Relaxed structures: TiCoBi

In TiCoBi, every Co atom was replaced by Rh or Ir. Each began in the structure of TiCoBi, and the atoms and the lattice relaxed within its symmetry.

TiCoBi (F-43m), relaxed in r2SCAN (VASP):
{"group": "F-43m", "cell": {"a": 5.989}, "sites": [["Bi", "4b", 0, 0, 0.5], ["Co", "4c", 0.25, 0.25, 0.25], ["Ti", "4a", 0, 0, 0]]}

TiCoBi (F-43m), relaxed in vdW-DF3-opt2 (Quantum ESPRESSO):
{"group": "F-43m", "cell": {"a": 5.971}, "sites": [["Bi", "4b", 0, 0, 0.5], ["Co", "4c", 0.25, 0.25, 0.25], ["Ti", "4a", 0, 0, 0]]}

TiCoBi (F-43m), relaxed in HSE06 (VASP):
{"group": "F-43m", "cell": {"a": 5.942}, "sites": [["Bi", "4b", 0, 0, 0.5], ["Co", "4c", 0.25, 0.25, 0.25], ["Ti", "4a", 0, 0, 0]]}

TiCoBi (F-43m), relaxed in TPSSh (VASP):
{"group": "F-43m", "cell": {"a": 5.959}, "sites": [["Bi", "4b", 0, 0, 0.5], ["Co", "4c", 0.25, 0.25, 0.25], ["Ti", "4a", 0, 0, 0]]}

TiRhBi (F-43m), relaxed in vdW-DF3-opt2 (Quantum ESPRESSO):
{"group": "F-43m", "cell": {"a": 6.23}, "sites": [["Bi", "4b", 0, 0, 0.5], ["Rh", "4c", 0.25, 0.25, 0.25], ["Ti", "4a", 0, 0, 0]]}

TiRhBi (F-43m), relaxed in HSE06 (VASP):
{"group": "F-43m", "cell": {"a": 6.196}, "sites": [["Bi", "4b", 0, 0, 0.5], ["Rh", "4c", 0.25, 0.25, 0.25], ["Ti", "4a", 0, 0, 0]]}

TiRhBi (F-43m), relaxed in TPSSh (VASP):
{"group": "F-43m", "cell": {"a": 6.217}, "sites": [["Bi", "4b", 0, 0, 0.5], ["Rh", "4c", 0.25, 0.25, 0.25], ["Ti", "4a", 0, 0, 0]]}

TiIrBi (F-43m), relaxed in vdW-DF3-opt2 (Quantum ESPRESSO):
{"group": "F-43m", "cell": {"a": 6.267}, "sites": [["Bi", "4b", 0, 0, 0.5], ["Ir", "4c", 0.25, 0.25, 0.25], ["Ti", "4a", 0, 0, 0]]}

TiIrBi (F-43m), relaxed in LDA (ABINIT):
{"group": "F-43m", "cell": {"a": 6.193}, "sites": [["Bi", "4b", 0, 0, 0.5], ["Ir", "4c", 0.25, 0.25, 0.25], ["Ti", "4a", 0, 0, 0]]}

TiIrBi (F-43m), relaxed in HSE06 (VASP):
{"group": "F-43m", "cell": {"a": 6.236}, "sites": [["Bi", "4b", 0, 0, 0.5], ["Ir", "4c", 0.25, 0.25, 0.25], ["Ti", "4a", 0, 0, 0]]}

TiIrBi (F-43m), relaxed in TPSSh (VASP):
{"group": "F-43m", "cell": {"a": 6.256}, "sites": [["Bi", "4b", 0, 0, 0.5], ["Ir", "4c", 0.25, 0.25, 0.25], ["Ti", "4a", 0, 0, 0]]}

TiIrBi (F-43m), held on the lattice of TiCoBi, relaxed in r2SCAN (VASP):
{"group": "F-43m", "cell": {"a": 5.989}, "sites": [["Bi", "4b", 0, 0, 0.5], ["Ir", "4c", 0.25, 0.25, 0.25], ["Ti", "4a", 0, 0, 0]]}

TiIrBi (F-43m), held on the lattice of TiCoBi, relaxed in PBEsol (VASP):
{"group": "F-43m", "cell": {"a": 5.949}, "sites": [["Bi", "4b", 0, 0, 0.5], ["Ir", "4c", 0.25, 0.25, 0.25], ["Ti", "4a", 0, 0, 0]]}

TiIrBi (F-43m), held on the lattice of TiCoBi, relaxed in vdW-DF3-opt2 (Quantum ESPRESSO):
{"group": "F-43m", "cell": {"a": 5.971}, "sites": [["Bi", "4b", 0, 0, 0.5], ["Ir", "4c", 0.25, 0.25, 0.25], ["Ti", "4a", 0, 0, 0]]}

TiIrBi (F-43m), held on the lattice of TiCoBi, relaxed in LDA (ABINIT):
{"group": "F-43m", "cell": {"a": 5.898}, "sites": [["Bi", "4b", 0, 0, 0.5], ["Ir", "4c", 0.25, 0.25, 0.25], ["Ti", "4a", 0, 0, 0]]}

TiIrBi (F-43m), held on the lattice of TiCoBi, relaxed in HSE06 (VASP):
{"group": "F-43m", "cell": {"a": 5.942}, "sites": [["Bi", "4b", 0, 0, 0.5], ["Ir", "4c", 0.25, 0.25, 0.25], ["Ti", "4a", 0, 0, 0]]}

TiIrBi (F-43m), held on the lattice of TiCoBi, relaxed in TPSSh (VASP):
{"group": "F-43m", "cell": {"a": 5.959}, "sites": [["Bi", "4b", 0, 0, 0.5], ["Ir", "4c", 0.25, 0.25, 0.25], ["Ti", "4a", 0, 0, 0]]}
